Relaxed point defects in CaAl2O4 (P21/m)

Each is one defect in a periodic cell, named by the atoms that it adds and removes. Nearby atoms may have rearranged, and its site needn't be the most stable one. Unless it was free, the lattice is the bulk crystal's, which may come from another functional.

O in place of one Al atom (Al31Ca16O65, charge -4, atomic moments summing to 0.9 μB), relaxed in r2SCAN:
112
Lattice="-4.1752 7.5231 -6.9069 -4.1752 -7.5231 -6.9069 -11.1189 0 0.0155" pbc="T T T"
Al -16.002 -0.938 -12.89
O -9.006 -0.941 -11.755
O -14.546 -0.959 -11.736
O -17.424 -0.937 -11.705
O -11.853 -0.947 -11.72
Ca -13.252 -2.813 -10.88
Ca -7.586 -2.839 -10.917
Ca -13.131 0.94 -10.898
Ca -7.716 0.94 -10.912
Ca -10.408 -0.945 -9.872
Ca -10.408 2.822 -9.871
Ca -15.982 -0.704 -9.651
Ca -15.981 2.583 -9.651
O -14.448 0.939 -9.199
O -6.378 0.94 -9.232
O -6.211 -2.881 -9.051
O -6.21 4.759 -9.051
O -14.62 -2.879 -9.011
O -11.77 -2.829 -9.041
O -9.07 -2.831 -9.031
O -11.726 0.939 -9.043
O -9.097 0.939 -9.021
O -11.77 4.707 -9.041
O -9.07 4.708 -9.031
O -14.62 4.757 -9.012
Al -7.529 0.94 -7.859
Al -13.19 -2.839 -7.802
Al -7.614 -2.83 -7.826
Al -13.268 0.939 -7.838
Al -13.19 4.718 -7.802
Al -7.614 4.709 -7.826
Al -10.444 -6.584 -7.683
Al -4.875 -6.584 -7.726
Al -10.443 -2.843 -7.709
Al -4.877 -2.845 -7.709
Al -10.431 0.939 -7.707
Al -10.443 4.722 -7.709
Al -4.877 4.724 -7.708
O -10.419 -0.958 -7.455
O -7.643 -0.961 -7.461
O -10.419 2.837 -7.455
O -7.643 2.84 -7.461
O -13.182 -4.723 -7.403
O -10.423 -4.712 -7.434
O -7.646 -4.723 -7.421
O -4.856 -4.726 -7.449
O -4.874 -1.061 -7.423
O -13.188 -0.96 -7.445
O -13.188 2.84 -7.445
O -4.875 2.94 -7.423
O -13.182 6.603 -7.403
O -10.424 6.591 -7.435
O -7.646 6.603 -7.421
O -4.856 6.605 -7.449
O -11.796 0.939 -6.452
O -14.595 -6.584 -6.406
O -11.803 -6.584 -6.367
O -9.036 -6.583 -6.378
O -6.252 -6.584 -6.428
O -14.555 -2.866 -6.419
O -6.278 -2.87 -6.449
O -11.811 -2.833 -6.434
O -9.045 -2.846 -6.444
O -9.044 0.939 -6.421
O -6.379 0.939 -6.369
O -14.555 4.745 -6.419
O -11.811 4.712 -6.435
O -9.045 4.725 -6.444
O -6.279 4.749 -6.449
O -14.464 0.94 -6.331
Al -9.008 -0.958 -6.177
Al -14.612 -0.881 -6.218
Al -14.611 2.761 -6.218
Al -9.008 2.837 -6.176
Al -9.024 6.585 -6.15
Al -14.564 -4.703 -6.14
Al -9.024 -4.706 -6.15
Al -6.218 -0.887 -6.094
Al -11.842 2.811 -6.05
Al -6.218 2.765 -6.093
Al -14.564 6.582 -6.14
Al -11.827 -4.706 -5.983
Al -6.273 -4.694 -6.048
Al -11.842 -0.932 -6.05
Al -6.273 6.573 -6.048
O -7.721 -1.105 -4.865
O -4.769 -1.072 -4.868
O -10.381 -0.956 -4.862
O -10.381 2.837 -4.863
O -7.72 2.984 -4.866
O -4.768 2.952 -4.867
O -13.249 -4.707 -4.797
O -10.371 -4.685 -4.829
O -7.677 -4.697 -4.813
O -4.83 -4.701 -4.848
O -13.224 -0.973 -4.823
O -13.225 2.852 -4.823
O -6.278 0.939 -4.13
Ca -9.077 -2.832 -3.974
Ca -3.41 -2.804 -4.009
Ca -8.716 0.94 -4.028
Ca -3.717 0.938 -4.036
Ca -6.234 -0.959 -3.033
Ca -11.795 -0.919 -3.007
Ca -11.793 2.798 -3.007
Ca -6.235 2.838 -3.033
O -10.444 0.939 -2.11
O -2.037 0.94 -2.145
O -7.617 0.94 -2.029
O -4.878 0.94 -2.022
Al -9.017 0.94 -0.883
Al -3.437 0.939 -0.909

Ca in place of one O atom (Al32Ca17O63, charge +2), loosely relaxed in r2SCAN:
112
Lattice="-4.1752 7.5231 -6.9069 -4.1752 -7.5231 -6.9069 -11.1189 0 0.0155" pbc="T T T"
O -17.427 -1.023 -11.758
O -14.569 -0.974 -11.753
O -9.009 -1.022 -11.778
O -11.875 -0.968 -11.728
Ca -7.666 0.606 -11.026
Ca -13.22 -2.856 -10.874
Ca -7.657 -2.882 -10.904
Ca -13.217 0.884 -10.911
Ca -15.96 -1.004 -9.889
Ca -10.461 -1.004 -9.886
Ca -15.775 2.799 -9.899
Ca -10.646 2.801 -9.899
Ca -7.653 2.799 -9.605
O -11.764 0.91 -9.066
O -6.271 0.968 -9.059
O -6.27 4.632 -9.061
O -11.763 4.693 -9.068
O -14.639 -2.86 -8.999
O -11.782 -2.855 -9.034
O -6.211 -2.855 -9.043
O -9.08 -2.85 -9.027
O -14.649 0.91 -9.044
O -9.03 0.969 -9.031
O -9.029 4.636 -9.032
O -14.648 4.691 -9.046
Al -7.632 -2.865 -7.829
Al -13.193 -2.844 -7.804
Al -13.184 0.927 -7.839
Al -13.185 4.672 -7.842
Al -10.443 -6.594 -7.705
Al -4.846 -6.594 -7.667
Al -10.449 -2.851 -7.703
Al -4.884 -2.848 -7.701
Al -7.634 0.809 -7.733
Al -10.44 0.924 -7.715
Al -4.898 0.933 -7.734
Al -10.441 4.68 -7.715
Al -4.896 4.668 -7.735
Al -7.634 4.792 -7.732
O -10.422 -0.957 -7.459
O -4.88 -0.95 -7.475
O -13.199 2.802 -7.466
O -10.414 2.803 -7.462
O -4.883 2.802 -7.478
O -13.193 6.562 -7.459
O -10.418 6.559 -7.462
O -4.886 6.551 -7.485
O -13.218 -4.734 -7.358
O -10.439 -4.723 -7.439
O -7.636 -4.723 -7.422
O -4.858 -4.725 -7.387
O -13.198 -0.951 -7.447
O -7.645 -0.992 -7.425
O -7.645 2.802 -7.405
O -7.643 6.594 -7.424
O -14.601 0.942 -6.451
O -11.819 0.931 -6.46
O -14.598 4.667 -6.457
O -11.821 4.677 -6.46
O -11.83 -6.614 -6.42
O -9.044 -6.601 -6.418
O -6.248 -6.602 -6.409
O -14.599 -2.811 -6.39
O -11.832 -2.835 -6.421
O -9.046 -2.845 -6.419
O -6.252 -2.844 -6.417
O -9.033 0.911 -6.426
O -6.267 0.913 -6.446
O -9.034 4.693 -6.426
O -6.266 4.691 -6.448
Al -9.026 -4.724 -6.166
Al -9.037 -0.977 -6.152
Al -14.581 -0.893 -6.218
Al -14.578 2.804 -6.181
Al -14.581 6.519 -6.241
Al -9.037 6.58 -6.151
Al -14.585 -4.727 -6.089
Al -11.83 -0.942 -6.055
Al -9.035 2.803 -6.142
Al -11.83 6.549 -6.06
Al -11.839 -4.727 -6.026
Al -6.273 -4.725 -6.027
Al -6.276 -0.977 -6.038
Al -11.836 2.803 -6.047
Al -6.268 2.803 -6.03
Al -6.277 6.58 -6.037
O -10.376 -4.723 -4.851
O -4.831 -0.893 -4.866
O -4.821 2.804 -4.865
O -7.715 -4.721 -4.83
O -7.698 -0.955 -4.823
O -13.248 -0.881 -4.838
O -10.39 -0.947 -4.847
O -13.254 2.804 -4.838
O -10.391 2.802 -4.847
O -7.693 2.802 -4.828
O -13.266 -4.734 -4.725
O -4.815 -4.728 -4.748
Ca -3.477 -2.517 -4.092
Ca -9.043 -2.805 -4.004
Ca -9.035 0.934 -3.971
Ca -3.475 0.976 -3.984
Ca -11.779 -0.899 -2.976
Ca -6.282 -0.915 -2.981
Ca -11.812 2.794 -2.963
Ca -6.25 2.803 -2.978
O -10.453 0.94 -2.093
O -7.598 0.935 -2.132
O -4.898 0.929 -2.119
O -2.022 0.938 -2.127
Al -9.012 0.926 -0.902
Al -3.445 0.942 -0.923

Ca in place of one O atom (Al32Ca17O63, charge +4), loosely relaxed in r2SCAN:
112
Lattice="-4.1752 7.5231 -6.9069 -4.1752 -7.5231 -6.9069 -11.1189 0 0.0155" pbc="T T T"
Al -10.466 -0.932 -12.913
O -11.902 -0.951 -11.695
O -8.988 -0.953 -11.716
O -17.342 -0.872 -11.692
O -14.664 -0.853 -11.737
Ca -16.011 0.938 -11.091
Ca -13.171 -2.895 -10.883
Ca -7.699 -2.887 -10.874
Ca -13.004 0.939 -10.853
Ca -7.893 0.938 -10.849
Ca -10.432 -0.972 -9.859
Ca -10.433 2.852 -9.859
Ca -15.979 -1.283 -9.722
Ca -15.979 3.164 -9.721
O -14.674 0.939 -9.127
O -6.204 0.939 -9.142
O -14.619 -2.93 -8.99
O -11.774 -2.858 -9.027
O -9.088 -2.877 -9.008
O -6.216 -2.919 -9.018
O -11.754 0.939 -9.036
O -9.094 0.939 -9.012
O -11.773 4.738 -9.027
O -14.619 4.81 -8.99
O -9.088 4.756 -9.009
O -6.216 4.799 -9.018
Al -7.634 -2.859 -7.804
Al -13.194 -2.759 -7.837
Al -13.204 0.939 -7.848
Al -7.631 0.939 -7.833
Al -4.888 0.939 -7.772
Al -13.193 4.636 -7.837
Al -7.634 4.738 -7.804
Al -4.915 -6.584 -7.68
Al -10.427 -2.796 -7.725
Al -10.435 0.939 -7.708
Al -10.427 4.675 -7.724
Al -4.886 -2.914 -7.628
Al -4.885 4.793 -7.629
O -4.867 -0.992 -7.466
O -13.225 -0.925 -7.467
O -10.418 -0.936 -7.459
O -13.225 2.803 -7.467
O -10.418 2.814 -7.46
O -4.867 2.87 -7.465
O -10.502 -4.772 -7.361
O -7.662 -4.731 -7.398
O -4.851 -4.741 -7.405
O -7.64 -0.971 -7.445
O -7.64 2.85 -7.445
O -10.501 6.65 -7.362
O -7.662 6.609 -7.398
O -4.851 6.619 -7.406
O -13.11 -4.827 -7.311
O -13.109 6.706 -7.31
O -11.828 -2.721 -6.451
O -14.615 0.939 -6.481
O -11.829 0.939 -6.451
O -6.255 0.939 -6.51
O -11.828 4.6 -6.451
O -14.582 -6.583 -6.373
O -9.1 -6.584 -6.392
O -6.277 -6.584 -6.384
O -14.548 -2.864 -6.402
O -9.077 -2.851 -6.402
O -6.272 -2.851 -6.407
O -9.025 0.94 -6.432
O -14.547 4.743 -6.402
O -9.077 4.729 -6.402
O -6.272 4.729 -6.408
Al -14.583 -0.931 -6.168
Al -9.022 -0.937 -6.176
Al -14.583 2.81 -6.168
Al -9.023 2.816 -6.176
Al -14.572 -4.735 -6.109
Al -9.029 -4.719 -6.139
Al -6.277 -0.942 -6.067
Al -6.277 2.821 -6.066
Al -14.572 6.614 -6.109
Al -9.029 6.597 -6.139
Al -6.291 -4.712 -6.006
Al -11.837 -4.399 -6.029
Al -11.833 -0.878 -6.037
Al -11.833 2.756 -6.037
Al -11.836 6.278 -6.03
O -4.826 -0.941 -4.871
O -4.826 2.82 -4.871
O -13.167 -4.775 -4.784
O -10.489 -4.791 -4.831
O -7.727 -4.695 -4.788
O -4.813 -4.693 -4.809
O -13.257 -0.924 -4.836
O -10.386 -0.925 -4.848
O -7.691 -0.931 -4.832
O -13.257 2.802 -4.836
O -10.386 2.804 -4.847
O -7.691 2.81 -4.832
Ca -8.995 -2.751 -3.976
Ca -3.523 -2.758 -3.967
Ca -9.04 0.939 -4.022
Ca -3.467 0.939 -4.014
Ca -6.248 -0.956 -3.025
Ca -11.832 -0.887 -2.984
Ca -11.832 2.766 -2.983
Ca -6.248 2.836 -3.024
O -4.862 0.939 -2.156
O -10.504 0.939 -2.138
O -2.037 0.939 -2.12
O -7.598 0.94 -2.014
Al -9.13 0.94 -1.027
Al -6.132 0.939 -0.921
Al -3.425 0.939 -0.918

Ca in place of one O atom (Al32Ca17O63, charge -2), loosely relaxed in r2SCAN:
112
Lattice="-4.1752 7.5231 -6.9069 -4.1752 -7.5231 -6.9069 -11.1189 0 0.0155" pbc="T T T"
Al -10.451 -0.935 -12.922
Ca -16.035 1.395 -12.312
O -17.368 -0.896 -11.822
O -14.607 -0.92 -11.848
O -11.891 -0.933 -11.718
O -8.983 -0.924 -11.736
Ca -13.235 -2.784 -10.883
Ca -7.637 -2.777 -10.873
Ca -13.272 0.95 -10.82
Ca -7.623 0.953 -10.819
Ca -10.429 -0.924 -9.883
Ca -15.983 -0.814 -9.892
Ca -10.424 2.759 -9.941
Ca -16.004 2.709 -9.624
O -11.771 -2.821 -9.077
O -6.22 -2.826 -9.051
O -14.649 -2.805 -9.039
O -9.066 -2.795 -9.042
O -9.069 0.948 -8.985
O -11.777 0.956 -9.009
O -11.769 4.6 -9.05
O -9.053 4.61 -9.014
O -14.629 0.937 -8.859
O -6.248 0.924 -8.879
O -14.634 4.612 -8.896
O -6.246 4.682 -8.906
Al -13.192 -2.896 -7.852
Al -7.632 -2.833 -7.831
Al -13.192 0.933 -7.774
Al -13.2 4.615 -7.811
Al -7.632 4.675 -7.756
Al -10.446 -2.882 -7.748
Al -4.884 -2.812 -7.742
Al -10.43 0.94 -7.705
Al -7.642 0.927 -7.745
Al -10.414 4.619 -7.75
O -13.29 -4.74 -7.557
O -10.345 -4.736 -7.565
Al -4.899 0.905 -7.593
Al -4.891 4.683 -7.632
O -10.375 6.469 -7.551
O -4.88 -4.722 -7.473
O -10.42 -0.927 -7.468
O -13.248 6.473 -7.517
O -7.639 -4.725 -7.448
O -7.645 -0.958 -7.401
O -4.879 -0.952 -7.401
O -13.21 -0.921 -7.418
O -13.214 2.787 -7.358
O -10.411 2.79 -7.425
O -7.632 2.804 -7.357
O -7.645 6.57 -7.401
O -4.867 6.563 -7.417
O -4.89 2.798 -7.319
O -6.265 -2.846 -6.456
O -11.828 -2.73 -6.526
O -11.808 4.637 -6.462
O -14.538 -6.598 -6.414
O -9.109 -6.6 -6.418
O -6.259 -6.599 -6.446
O -14.584 -2.828 -6.438
O -9.063 -2.835 -6.441
O -9.032 0.931 -6.397
O -11.809 0.955 -6.417
O -9.04 4.679 -6.403
O -14.615 0.928 -6.314
O -6.275 0.908 -6.313
O -14.601 4.679 -6.329
O -6.266 4.701 -6.339
Al -14.551 -4.702 -6.207
Al -9.059 -4.713 -6.208
Al -9.031 -0.97 -6.165
Al -11.827 6.444 -6.249
Al -14.562 6.581 -6.163
Al -9.039 6.584 -6.175
Al -6.275 -4.722 -6.063
Al -14.578 -0.963 -6.135
Al -11.839 -0.857 -6.066
Al -14.585 2.807 -6.07
Al -9.02 2.813 -6.121
Al -6.285 -0.988 -6.017
Al -11.834 2.799 -6.012
Al -6.28 2.809 -5.973
O -7.703 -4.714 -4.854
O -4.825 -4.71 -4.88
Al -11.819 -3.399 -4.915
O -10.372 -0.864 -4.887
O -13.313 -4.581 -4.792
O -10.345 -4.602 -4.825
O -7.71 -1.014 -4.812
O -4.828 -1.01 -4.82
O -13.267 -0.867 -4.832
O -13.234 2.812 -4.77
O -10.392 2.815 -4.826
O -7.715 2.826 -4.78
O -4.819 2.814 -4.767
Ca -9.072 0.911 -4.004
Ca -9.065 -2.836 -3.929
Ca -3.46 -2.826 -3.92
Ca -3.47 0.907 -3.949
Ca -11.804 -1.122 -2.999
Ca -6.252 -0.999 -3.005
Ca -11.798 2.806 -2.953
Ca -6.252 2.799 -2.983
O -7.577 0.887 -2.305
O -10.466 0.878 -2.135
O -4.896 0.864 -2.128
O -2.042 0.912 -2.135
Al -8.958 0.932 -1.008
Al -6.342 0.909 -0.872
Al -3.462 0.919 -0.923
Al -0.695 0.903 -0.832

Ca in place of one O atom (Al32Ca17O63, charge -4), loosely relaxed in r2SCAN:
112
Lattice="-4.1752 7.5231 -6.9069 -4.1752 -7.5231 -6.9069 -11.1189 0 0.0155" pbc="T T T"
Al -10.452 -0.913 -12.95
Ca -16.083 0.933 -12.286
O -17.427 -0.888 -11.752
O -14.584 -0.874 -11.814
O -11.908 -0.929 -11.766
O -8.986 -0.923 -11.773
Ca -13.266 -2.757 -10.869
Ca -7.606 -2.758 -10.843
Ca -13.224 0.944 -10.841
Ca -7.711 0.95 -10.831
Ca -10.442 -0.898 -9.926
Ca -10.439 2.782 -9.925
Ca -15.981 -0.828 -9.638
Ca -15.985 2.712 -9.637
O -11.773 -2.779 -9.089
O -11.773 4.661 -9.088
O -9.04 -2.733 -9.038
O -11.784 0.939 -9.001
O -9.066 0.933 -8.973
O -9.041 4.619 -9.038
O -6.236 -2.788 -8.929
O -14.639 -2.733 -8.92
O -6.245 0.939 -8.867
O -14.641 4.617 -8.918
O -6.234 4.678 -8.927
O -14.637 0.939 -8.848
Al -13.183 -2.879 -7.841
Al -10.431 -2.851 -7.785
Al -7.637 -2.822 -7.782
Al -13.193 0.941 -7.776
Al -10.431 4.732 -7.785
Al -7.637 4.7 -7.784
Al -13.184 4.76 -7.841
Al -4.882 -2.824 -7.65
Al -10.43 0.94 -7.713
Al -7.645 0.94 -7.74
O -13.323 -4.695 -7.616
O -10.296 -4.674 -7.647
Al -4.902 0.939 -7.556
Al -4.882 4.708 -7.648
O -13.323 6.575 -7.608
O -10.298 6.556 -7.643
O -4.882 -4.699 -7.451
O -10.415 -0.923 -7.466
O -10.414 2.802 -7.467
O -7.629 -4.7 -7.434
O -13.217 -0.914 -7.392
O -7.635 -0.943 -7.376
O -13.217 2.795 -7.391
O -7.634 2.822 -7.377
O -7.629 6.579 -7.43
O -4.883 6.579 -7.446
O -4.885 -0.938 -7.332
O -4.887 2.818 -7.331
O -9.081 -6.583 -6.458
O -6.255 -6.583 -6.469
O -11.816 -2.735 -6.549
O -11.816 4.613 -6.549
O -14.558 -6.583 -6.42
O -14.571 -2.829 -6.353
O -9.074 -2.828 -6.428
O -6.265 -2.835 -6.373
O -11.805 0.938 -6.429
O -9.029 0.939 -6.412
O -9.074 4.706 -6.428
O -6.265 4.715 -6.37
O -14.617 0.939 -6.314
O -6.282 0.939 -6.299
O -14.571 4.707 -6.35
Al -14.519 -4.732 -6.229
Al -9.087 -4.733 -6.246
Al -9.032 -0.964 -6.156
Al -9.032 2.84 -6.158
Al -14.521 6.612 -6.224
Al -9.088 6.613 -6.244
Al -14.571 -0.955 -6.095
Al -11.837 -0.879 -6.06
Al -14.571 2.832 -6.096
Al -11.837 2.756 -6.061
Al -6.278 -4.73 -6.046
Al -6.287 -0.972 -5.983
Al -6.288 2.852 -5.985
Al -11.819 -3.578 -5.019
Al -11.819 5.454 -5.017
O -13.244 -4.762 -4.855
O -10.411 -4.773 -4.914
O -7.732 -4.715 -4.862
O -4.813 -4.719 -4.875
O -10.378 -0.871 -4.891
O -10.378 2.752 -4.892
O -7.726 -1.007 -4.813
O -4.817 -0.985 -4.796
O -13.25 -0.861 -4.816
O -13.25 2.738 -4.816
O -7.726 2.883 -4.814
O -4.818 2.862 -4.798
Ca -9.093 -2.896 -3.961
Ca -9.105 0.938 -4.03
Ca -3.443 0.938 -3.951
Ca -3.43 -2.899 -3.94
Ca -11.786 -1.135 -3.025
Ca -6.252 -0.95 -3.015
Ca -6.253 2.824 -3.017
Ca -11.785 3.01 -3.021
O -7.547 0.937 -2.452
O -10.472 0.936 -2.177
O -4.87 0.937 -2.169
O -2.046 0.935 -2.145
Al -8.905 0.939 -1.078
Al -6.375 0.941 -0.93
Al -3.465 0.938 -0.941
Al -0.683 0.938 -0.885

Ca in place of one O atom (Al32Ca17O63, charge +3, atomic moments summing to 0.3 μB), loosely relaxed in r2SCAN:
112
Lattice="-4.1752 7.5231 -6.9069 -4.1752 -7.5231 -6.9069 -11.1189 0 0.0155" pbc="T T T"
Al -10.454 -0.939 -12.942
O -17.438 -1.018 -11.757
O -14.571 -0.966 -11.754
O -8.992 -1.016 -11.784
O -11.869 -0.965 -11.729
Ca -7.663 0.597 -10.972
Ca -13.216 -2.852 -10.878
Ca -7.654 -2.926 -10.876
Ca -13.21 0.882 -10.904
Ca -15.945 -1.009 -9.885
Ca -10.469 -1.005 -9.879
Ca -15.766 2.799 -9.895
Ca -10.646 2.802 -9.889
Ca -7.649 2.815 -9.599
O -11.76 0.908 -9.068
O -6.269 0.965 -9.065
O -11.768 4.709 -9.068
O -6.266 4.658 -9.058
O -14.635 -2.874 -8.988
O -11.784 -2.871 -9.033
O -9.081 -2.856 -9.026
O -6.207 -2.874 -9.036
O -14.651 0.906 -9.047
O -9.027 0.968 -9.033
O -9.03 4.65 -9.033
O -14.646 4.704 -9.042
Al -7.634 -2.87 -7.823
Al -13.187 -2.837 -7.807
Al -13.182 0.924 -7.847
Al -13.182 4.664 -7.85
Al -10.43 -6.595 -7.709
Al -4.935 -6.591 -7.747
Al -10.449 -2.86 -7.701
Al -4.886 -2.848 -7.703
Al -7.634 0.81 -7.733
Al -10.44 0.924 -7.716
Al -4.901 0.93 -7.735
Al -10.442 4.688 -7.716
Al -4.9 4.663 -7.743
Al -7.636 4.798 -7.726
O -13.198 -0.952 -7.451
O -10.423 -0.963 -7.46
O -4.881 -0.954 -7.478
O -13.199 2.798 -7.474
O -10.416 2.809 -7.464
O -4.887 2.801 -7.485
O -10.423 6.566 -7.464
O -4.853 6.587 -7.456
O -4.827 -4.759 -7.355
O -10.443 -4.732 -7.439
O -7.631 -4.731 -7.42
O -7.643 -0.997 -7.429
O -7.643 2.811 -7.409
O -13.231 6.602 -7.427
O -7.639 6.601 -7.425
O -13.252 -4.775 -7.325
O -14.601 0.941 -6.456
O -11.818 0.931 -6.464
O -6.27 0.913 -6.45
O -14.601 4.639 -6.46
O -11.832 4.687 -6.469
O -6.257 4.701 -6.451
O -11.842 -6.615 -6.429
O -9.042 -6.601 -6.418
O -6.228 -6.603 -6.407
O -9.046 -2.851 -6.419
O -6.244 -2.853 -6.417
O -14.601 -2.791 -6.378
O -11.842 -2.847 -6.424
O -9.033 0.911 -6.431
O -9.035 4.7 -6.426
Al -9.026 -4.725 -6.163
Al -9.037 -0.983 -6.159
Al -14.58 -0.886 -6.22
Al -14.578 2.789 -6.185
Al -9.034 2.809 -6.15
Al -14.584 6.414 -6.197
Al -11.832 -0.941 -6.062
Al -11.837 2.801 -6.057
Al -11.828 6.553 -6.058
Al -9.038 6.58 -6.148
Al -11.836 -4.734 -6.022
Al -6.274 -4.729 -6.022
Al -14.586 -4.607 -6.045
Al -6.277 -0.975 -6.041
Al -6.271 2.8 -6.034
O -10.377 -4.734 -4.852
O -4.832 -0.884 -4.868
O -10.39 2.8 -4.851
O -4.825 2.805 -4.87
O -7.709 -4.728 -4.829
O -7.7 -0.959 -4.829
O -13.245 -0.871 -4.84
O -10.391 -0.946 -4.849
O -13.25 2.801 -4.844
O -7.697 2.805 -4.831
O -13.273 -4.745 -4.721
O -4.802 -4.737 -4.746
Ca -9.04 -2.809 -4.011
Ca -3.48 -2.463 -4.05
Ca -9.033 0.93 -3.994
Ca -3.489 0.985 -3.998
Ca -11.768 -0.926 -2.993
Ca -6.288 -0.911 -2.993
Ca -11.805 2.818 -2.987
Ca -6.248 2.8 -2.987
O -7.584 0.937 -2.158
O -2.044 0.939 -2.151
O -4.898 0.926 -2.119
O -10.456 0.942 -2.032
Al -8.951 0.929 -0.961
Al -3.464 0.942 -0.925

Ca in place of one O atom (Al32Ca17O63, charge +1, atomic moments summing to 0.5 μB), loosely relaxed in r2SCAN:
112
Lattice="-4.1752 7.5231 -6.9069 -4.1752 -7.5231 -6.9069 -11.1189 0 0.0155" pbc="T T T"
O -17.408 -1.04 -11.823
O -14.573 -0.972 -11.762
O -9.024 -1.04 -11.846
O -11.868 -0.966 -11.736
Ca -7.662 0.548 -11.001
Ca -13.221 -2.825 -10.862
Ca -7.654 -2.801 -10.874
Ca -13.218 0.86 -10.894
Ca -16.064 -0.994 -9.895
Ca -10.355 -0.994 -9.895
Ca -15.786 2.791 -9.895
Ca -10.631 2.79 -9.894
Ca -7.656 2.765 -9.633
O -11.765 0.908 -9.059
O -6.27 4.64 -9.071
O -14.647 4.685 -9.057
O -11.761 4.688 -9.076
O -14.64 -2.858 -8.992
O -11.781 -2.854 -9.028
O -9.094 -2.899 -9
O -6.197 -2.904 -9.017
O -14.646 0.91 -9.034
O -9.05 1.001 -9.014
O -6.25 1.006 -9.045
O -9.033 4.649 -9.038
Al -7.631 -2.865 -7.83
Al -13.194 -2.842 -7.801
Al -13.184 0.925 -7.836
Al -13.185 4.671 -7.849
Al -10.445 -6.59 -7.708
Al -4.837 -6.595 -7.666
Al -10.453 -2.854 -7.696
Al -4.88 -2.851 -7.692
Al -7.634 0.796 -7.75
Al -10.442 0.923 -7.71
Al -4.895 0.933 -7.727
Al -10.439 4.679 -7.723
Al -4.897 4.67 -7.745
Al -7.636 4.783 -7.743
O -4.883 -0.951 -7.464
O -13.2 2.8 -7.463
O -10.417 2.805 -7.458
O -4.878 2.805 -7.474
O -13.191 6.559 -7.496
O -10.417 6.561 -7.471
O -4.887 6.551 -7.515
O -13.218 -4.732 -7.358
O -10.442 -4.727 -7.429
O -7.636 -4.725 -7.412
O -4.855 -4.728 -7.382
O -10.418 -0.958 -7.449
O -7.645 -0.999 -7.396
O -13.199 -0.949 -7.436
O -7.648 2.802 -7.414
O -7.648 6.592 -7.437
O -11.817 0.932 -6.45
O -14.597 4.674 -6.474
O -11.816 4.676 -6.475
O -6.27 4.687 -6.462
O -11.831 -6.615 -6.429
O -9.043 -6.604 -6.42
O -6.25 -6.603 -6.418
O -14.597 -2.816 -6.383
O -11.833 -2.835 -6.412
O -9.048 -2.848 -6.406
O -6.252 -2.844 -6.405
O -14.6 0.946 -6.44
O -9.034 0.91 -6.418
O -6.269 0.913 -6.442
O -9.036 4.694 -6.43
Al -14.58 6.527 -6.261
Al -9.026 -4.729 -6.159
Al -14.582 -0.896 -6.21
Al -14.577 2.82 -6.168
Al -9.036 6.578 -6.151
Al -14.583 -4.747 -6.079
Al -9.037 -0.978 -6.141
Al -11.831 -0.942 -6.053
Al -9.03 2.804 -6.145
Al -11.826 6.546 -6.079
Al -6.283 6.574 -6.057
Al -11.842 -4.73 -6.022
Al -6.271 -4.725 -6.023
Al -6.278 -0.975 -6.03
Al -11.835 2.808 -6.047
Al -6.274 2.803 -6.037
O -4.828 -0.888 -4.856
O -4.827 2.809 -4.867
O -10.376 -4.734 -4.848
O -7.714 -4.732 -4.824
O -4.82 -4.706 -4.752
O -7.699 -0.957 -4.806
O -13.25 -0.878 -4.83
O -10.392 -0.948 -4.838
O -13.249 2.81 -4.837
O -10.387 2.81 -4.848
O -7.695 2.81 -4.826
O -13.258 -4.713 -4.728
Ca -3.478 -2.529 -4.084
Ca -9.043 -2.819 -4.001
Ca -9.034 0.942 -3.97
Ca -3.473 0.998 -3.982
Ca -11.782 -0.905 -2.977
Ca -6.283 -0.917 -2.979
Ca -11.816 2.809 -2.964
Ca -6.246 2.817 -2.979
O -10.457 0.949 -2.107
O -7.601 0.942 -2.133
O -4.897 0.931 -2.12
O -2.022 0.94 -2.129
Al -9.025 0.927 -0.901
Al -3.442 0.946 -0.922
